Relaxed surfaces of Sr2Fe3SbP6O24 (R3)

Miller indices refer to the conventional cell with roughly a = 8.6 Å, c = 23.0 Å. A slab's termination, or an adsorbate's site, needn't be the most stable one. Unless it was free, the lattice is the bulk crystal's, which may come from another functional.

A (10-14) slab (9 Fe, 72 O, 18 P, 3 Sb and 6 Sr atoms, net moment 13.4 μB), relaxed in r2SCAN+rVV10+U with the first 38 atoms held:
108
Lattice="8.2141 0 0 0 12.1791 0 0 0 28.6378" pbc="T T F"
O 5.142 0.869 12.013
O 7.239 6.77 12.162
O 0.663 3.156 12.361
O 7.946 9.087 12.396
O 2.585 1.526 12.542
Fe 0 5 12.514
O 0.19 0.805 12.554
Sb 0 11.018 12.602
P 7.008 7.986 13.046
O 5.541 8.414 13.01
P 1.204 1.922 13.055
O 2.871 8.682 13.225
O 6.557 4.498 13.442
O 4.594 2.922 13.667
O 1.548 10.814 13.788
O 6.934 11.175 14.079
O 0.995 5.392 14.162
Sr 4.107 0.5 14.321
P 5.83 3.514 14.337
Sr 4.107 6.641 14.257
P 2.407 9.606 14.35
O 7.37 7.698 14.481
O 1.271 1.963 14.574
O 6.65 2.359 14.893
O 3.591 10.299 15.005
O 1.64 8.773 15.346
O 5.312 4.464 15.501
P 1.18 5.138 15.645
O 2.713 4.72 15.707
P 7.013 11.233 15.661
O 8.016 0.108 16.13
Fe 0 2.136 16.069
O 5.598 11.614 16.064
Fe 0 8.144 16.17
O 0.293 4.073 16.273
O 7.418 9.911 16.263
O 1.035 6.409 16.475
O 3.132 0.131 16.625
O 3.873 0.955 7.681
O 4.169 3.358 7.929
O 6.384 7.869 7.884
O 4.618 9.722 7.87
O 1.792 2.355 7.98
Sb 4.202 5.362 8.204
P 3.226 2.179 8.38
O 3.97 7.379 8.406
Fe 3.94 11.395 8.378
P 5.166 8.441 8.529
O 2.129 11.179 8.871
O 5.988 5.156 8.965
O 7.029 2.755 9.12
O 0.416 9.385 9.37
O 2.968 5.228 9.696
Sr 7.815 7.173 9.787
O 5.008 11.831 9.81
Sr 0.628 1.346 9.864
O 3.249 2.033 9.929
P 6.549 3.938 9.895
P 1.6 10.116 9.887
O 5.41 8.616 10.055
O 2.717 9.19 10.343
O 7.685 4.695 10.581
O 5.432 3.618 10.866
O 1.222 11.107 11.072
P 2.868 5.623 11.231
O 6.822 11.332 11.277
P 5.307 11.721 11.294
O 1.44 6.095 11.456
O 3.881 6.711 11.61
Fe 4.128 8.769 11.593
Fe 4.057 2.627 11.693
O 3.15 4.369 12.041
O 4.456 10.689 12.016
O 4.959 8.68 16.526
O 3.758 2.476 16.782
O 4.322 6.374 16.971
Fe 4.156 10.495 16.952
Sb 4.092 4.395 17.075
O 6.766 6.988 17.074
P 2.842 1.374 17.448
P 5.369 7.493 17.376
O 1.378 1.759 17.461
O 6.924 2.112 17.596
O 2.745 9.598 17.828
O 0.492 8.474 18.085
O 5.531 4.111 18.353
O 2.885 4.673 18.625
O 5.041 10.964 18.739
Sr 7.706 12.087 18.739
P 6.625 3.046 18.766
P 1.621 9.233 18.796
O 3.249 1.219 18.907
Sr 0.364 6.009 18.875
O 5.275 7.774 18.874
O 7.769 3.802 19.329
O 1.113 10.462 19.498
O 6.025 2.057 19.821
O 2.183 8.114 19.757
P 3.077 4.795 20.242
Fe 3.973 7.835 20.211
P 5.078 10.869 20.291
Fe 4.267 1.712 20.355
O 4.069 5.949 20.539
O 1.712 5.128 20.732
O 6.555 11.001 20.661
O 3.661 3.464 20.753
O 4.437 9.576 20.826
O 4.377 12.086 20.969

A (01-12) slab (6 Fe, 48 O, 12 P, 2 Sb and 4 Sr atoms, net moment 10 μB), relaxed in r2SCAN+rVV10+U with the first 28 atoms held:
72
Lattice="8.2141 0 0 0 8.9922 0 0 0 27.6567" pbc="T T F"
O 6.557 5.789 11.645
O 7.698 8.698 11.551
O 5.655 0.978 11.912
O 5.312 3.741 11.863
Sb 4.107 2.179 11.97
Fe 0 6.771 12.03
O 2.713 3.568 12.142
O 2.827 0.733 12.306
P 1.18 3.681 12.55
O 0.995 5.183 12.621
P 2.906 8.162 12.557
O 1.49 7.808 12.985
O 7.239 7.337 13.744
O 3.909 7.825 13.661
Sr 0 0.677 13.828
O 4.297 2.467 13.915
O 1.035 3.012 13.913
Sr 4.107 5.242 13.872
O 6.692 2.567 14.629
O 7.37 5.149 14.949
P 5.311 2.107 15.085
P 7.008 6.609 15.059
O 5.378 0.604 15.312
O 5.541 6.697 15.479
Fe 0 3.528 15.598
O 2.543 0.336 15.743
Fe 4.107 8.133 15.666
O 2.871 6.515 15.771
O 3.468 1.935 7.587
O 0.258 6.198 7.902
Sr 0.47 8.544 8.524
O 2.612 6.335 8.664
P 3.019 1.444 8.889
P 1.199 5.815 9.011
O 3.08 8.888 9.078
O 1.485 1.683 9.193
O 1.266 4.341 9.396
Fe 3.987 7.223 9.623
O 7.069 1.262 9.726
Fe 0.086 2.909 9.75
O 6.747 4.021 9.778
O 4.718 5.436 10.002
O 5.717 8.207 10.011
O 3.871 2.114 10.061
O 0.747 6.694 10.255
P 5.857 4.775 10.737
P 6.502 0.277 10.754
O 3.344 7.316 11.4
O 0.294 2.837 11.651
O 7.954 7.458 16.007
O 1.648 4.426 16.091
O 4.807 3.038 16.18
O 0.52 1.644 16.264
P 2.35 5.524 16.823
P 1.778 1.045 16.878
O 7.44 3.912 17.37
O 2.597 2.034 17.694
O 3.456 4.919 17.711
O 4.564 8.19 17.688
Fe 4.249 3.041 17.943
O 1.475 6.255 17.939
Sb 8.187 7.532 17.879
O 1.352 8.907 17.95
O 6.944 8.942 18.287
O 6.951 6.176 18.54
O 5.134 1.525 18.641
P 5.396 0.037 18.7
P 7.104 4.466 18.732
O 5.579 4.195 19.006
Sr 4.429 6.291 19.442
O 8.005 4.256 19.869
O 5.216 8.416 20.06

A (2-1-16) slab (12 Fe, 96 O, 24 P, 4 Sb and 8 Sr atoms, net moment 18 μB), relaxed in r2SCAN+rVV10+U with the first 58 atoms held:
144
Lattice="12.1791 0 0 -5.5399 13.1044 0 0 0 28.8746" pbc="T T F"
O 0.108 8.792 12.021
P 2.967 1.567 12.258
P 1.347 5.409 12.262
O -2.268 9.309 12.35
O 4.464 11.549 12.351
O 3.66 0.23 12.47
O -1.247 2.959 12.562
O 1.775 6.8 12.727
O -2.141 5.698 12.788
O -0.565 11.088 12.783
O 7.503 2.559 12.855
O 4.536 5.127 13.258
O 7.066 9.739 13.294
O 10.26 0.818 13.43
O 2.133 1.949 13.455
O 1.059 4.579 13.488
O 8.462 7.467 13.667
O 2.042 9.237 13.839
O -3.483 11.608 13.779
P 10.678 2.28 13.893
P 9.054 6.077 13.877
O 5.671 0.111 14.149
O 7.899 5.116 14.12
O 6.345 11.987 14.121
Fe -1.64 12.179 14.148
O 2.448 12.471 14.129
P 7.462 10.863 14.246
Sb 4.379 12.149 14.231
Sr 0.001 7.724 14.388
Sr 6.04 7.702 14.448
O -0.23 2.134 14.723
Fe 7.676 3.245 14.694
P 4.594 4.513 14.719
O 9.613 2.9 14.786
Fe 1.505 3.211 14.788
O 5.648 3.411 14.818
O 4.175 10.289 14.818
P 6.887 0.027 15.059
O 3.272 3.928 15.147
O -2.175 6.167 15.148
P 2.967 9.29 15.055
O 3.66 7.954 15.268
O -1.247 10.682 15.359
O 7.315 1.419 15.524
O 3.399 0.317 15.585
O 4.975 5.707 15.58
O 7.503 10.282 15.652
O 0.427 4.357 16.091
O 4.536 12.85 16.055
O -1.919 8.541 16.227
O 2.133 9.672 16.253
O 1.059 12.302 16.285
O 1.823 2.086 16.465
O 7.582 3.856 16.636
O 2.057 6.226 16.576
P 2.414 0.695 16.674
P -1.502 10.003 16.69
O -0.295 6.606 16.918
O 1.499 7.606 7.605
O 8.887 6.756 8.143
O 3.31 9.282 8.139
O 6.634 10.19 8.287
P 1.993 8.636 8.593
Sb -1.111 9.727 8.579
O -3.189 9.595 8.694
O 0.969 9.778 8.795
Fe 4.925 9.807 8.9
Sr 0.608 5.973 9.036
O -1.184 7.792 9.184
P -4.346 10.457 9.236
O -4.052 11.929 9.344
P -2.497 6.852 9.407
O -1.797 5.488 9.707
O 5.319 8.275 9.859
O 2.109 7.889 9.978
O 4.575 11.291 9.979
O -1.047 10.476 10.44
O 6.824 2.025 10.488
O 4.613 6.117 10.595
O 8.928 7.337 10.627
O 7.505 9.971 10.689
O 2.845 12.862 10.919
O 2.076 1.483 11.047
O 8.694 3.726 10.967
P 3.527 11.556 11.089
P 5.129 7.524 11.151
O 2.516 10.407 11.222
O 2.476 4.731 11.324
O 0.14 5.363 11.327
P 7.382 3.057 11.401
O 6.344 4.299 11.353
Fe -1.808 4.45 11.444
Sb 4.437 4.441 11.527
Sr -4.92 12.596 11.487
Sr 6.16 0.04 11.702
Fe 2.17 8.633 11.849
O 6.43 7.381 11.931
Fe 8.154 8.565 11.908
P -0.949 9.903 11.898
O 4.21 2.566 11.971
O 4.092 8.12 12.099
O 7.996 7.157 16.935
O -4.314 12.849 16.896
P 0.818 5.484 17.015
Fe 3.86 6.88 17.016
Sb -2.247 6.763 17.062
O 5.686 7.96 17.074
Sr -0.73 2.234 17.187
Sr 5.241 2.403 17.222
Fe -4.475 10.997 17.356
O -0.237 9.956 17.515
O -2.612 10.649 17.506
Fe 1.517 10.864 17.541
P 4.676 12.286 17.544
O 9.673 4.923 17.649
O 5.738 11.142 17.572
P 8.521 3.827 17.827
O 3.348 0.805 17.896
P 6.98 7.879 17.876
O 3.371 11.614 17.971
O 9.243 2.556 18.071
O 3.255 8.267 18.293
O 7.408 9.273 18.329
O 10.702 0.295 18.402
O 0.849 4.881 18.419
O 4.277 5.682 18.409
O -2.143 7.323 18.937
O 7.6 4.193 19.021
O 4.318 3.358 19.243
O 6.744 7.136 19.187
O 1.704 9.986 19.229
Sr 5.028 9.645 19.372
P 2.337 8.62 19.52
P 4.175 4.791 19.672
O 1.227 7.559 19.654
Fe 7.114 5.557 20.143
Fe 1.113 5.773 20.06
O 2.841 5.107 20.423
P -2 6.73 20.407
O -0.785 5.795 20.5
O 5.348 5.197 20.637
O 3.258 8.721 20.71
O 8.874 5.985 20.768
O -1.897 7.899 21.363

A (11-26) slab (12 Fe, 96 O, 24 P, 4 Sb and 8 Sr atoms, net moment 18 μB), relaxed in r2SCAN+rVV10+U with the first 58 atoms held:
144
Lattice="12.1791 0 0 -5.5399 13.1044 0 0 0 28.531" pbc="T T F"
O 9.561 3.699 11.926
P 4.066 1.409 12.028
O 3.547 7.283 11.979
P 0.153 10.675 12.024
O 0.534 9.207 12.127
O 8.603 0.265 12.204
O 2.874 4.813 12.221
O 1.23 6.698 12.44
O 12.031 0.145 12.686
O 5.274 0.794 12.849
O 5.563 9.13 12.754
O 3.142 2.229 12.928
O 3.458 10.595 12.87
O -3.382 11.413 13.012
O 7.508 4.777 13.294
O 5.819 6.616 13.445
O 0.095 11.139 13.539
P 8.561 0.72 13.656
O 8.165 2.193 13.667
O 5.172 4.148 13.737
P 4.613 10.013 13.672
O -0.78 7.681 13.806
Fe 9.244 3.908 13.934
O 1.207 3.735 14.039
Fe 3.235 3.942 14.029
P 6.237 5.196 14.026
O -1.169 3.127 14.118
O -2.307 5.731 14.15
Sr 1.599 8.399 14.274
Sr 7.74 8.421 14.334
O 5.597 11.002 14.266
O 9.796 0.447 14.492
P -3.094 11.561 14.485
Sb -0.062 12.846 14.492
O 1.904 13.041 14.472
Fe 6.099 12.876 14.574
O 4.021 9.08 14.723
P 0.153 2.952 14.821
P -1.474 6.79 14.825
O -1.993 12.664 14.776
O 0.534 1.483 14.924
O 3.063 5.646 15.002
O -2.666 10.194 15.018
O -4.31 12.079 15.237
O 6.491 5.527 15.483
O 5.563 1.406 15.551
O -0.266 6.175 15.647
O 3.458 2.872 15.668
O -2.398 7.61 15.725
O 8.797 3.69 15.809
O 1.968 10.158 16.091
O 0.279 11.997 16.242
O 0.095 3.416 16.336
P 4.613 2.29 16.469
P 3.021 6.101 16.453
O 2.625 7.574 16.465
O -0.368 9.529 16.534
O 5.859 13.062 16.603
O -0.212 8.565 7.55
O 0.996 6.386 7.881
O -1.516 6.411 8.017
O 4.894 9.964 7.965
P -0.248 7.246 8.28
O 4.534 5.851 8.386
O 7.024 6.235 8.387
Fe 2.759 6.514 8.523
Fe 8.908 6.252 8.709
O 3.018 8.365 8.671
P 5.87 5.442 9.033
O 6.146 3.984 9.112
P 4.182 9.365 9.086
Sr 0.956 9.851 9.159
O -3.231 7.859 9.638
O 9.126 4.756 9.807
O -0.105 7.647 9.814
O 3.286 10.35 9.927
O 5.161 8.583 10.055
O 2.241 5.977 10.227
O -0.663 3.929 10.335
O -0.351 1.191 10.414
O -4.615 12.421 10.525
O 5.787 5.863 10.625
O -3.828 10.023 10.63
P -1.918 4.559 10.875
P -3.504 8.571 10.943
O 5.105 12.064 10.92
O 4.765 2.256 11.008
O -1.125 10.893 11.223
Fe -2.965 11.634 11.212
P 6.288 12.962 11.201
Sr 6.981 3.245 11.302
O 1.254 11.436 11.263
Fe 3.279 11.655 11.331
O 3.215 0.317 11.377
O -1.587 5.929 11.478
Sr 1.107 2.918 11.553
Sb 5.495 7.505 11.637
P 2.46 6.173 11.716
Fe -0.606 7.481 11.743
O 7.47 7.869 11.705
O -2.363 8.47 11.944
Fe 3.658 9.329 16.815
P 0.684 10.592 16.783
Fe -2.299 9.274 16.888
O 4.298 11.169 16.923
Sr 8.285 0.411 16.97
O 5.597 3.317 17.049
O 5.443 8.656 16.959
O 7.881 8.89 17.027
Sr 1.854 0.427 17.172
Sb -0.03 5.14 17.198
Fe 6.056 5.121 17.231
O 1.904 5.214 17.195
P 9.022 3.762 17.308
O 4.267 5.819 17.272
O 4.027 1.407 17.539
O -1.899 4.765 17.706
P 5.267 12.116 17.664
P 6.66 8.351 17.787
O -2.273 10.966 17.84
O 9.229 2.416 17.911
O 7.885 4.553 18.01
O 6.779 6.825 17.98
O 0.967 10.951 18.238
O 6.527 11.373 18.262
O -1.964 7.911 18.405
O 0.122 6.44 18.595
O 3.12 9.169 18.691
O 4.479 12.874 18.689
O 6.609 8.828 19.276
P -2.518 11.278 19.35
P -0.882 7.405 19.384
O -3.29 12.569 19.459
Sr 8.5 6.361 19.561
O 0.04 8.512 19.859
O -3.388 10.112 19.907
Fe 0.422 10.327 19.909
P 3.371 9.624 20.121
Sb 6.787 10.677 20.116
O -1.177 11.269 20.127
O 4.547 10.599 20.252
O -1.539 6.625 20.482
O 2.106 10.292 20.716
O 3.872 8.478 21.018
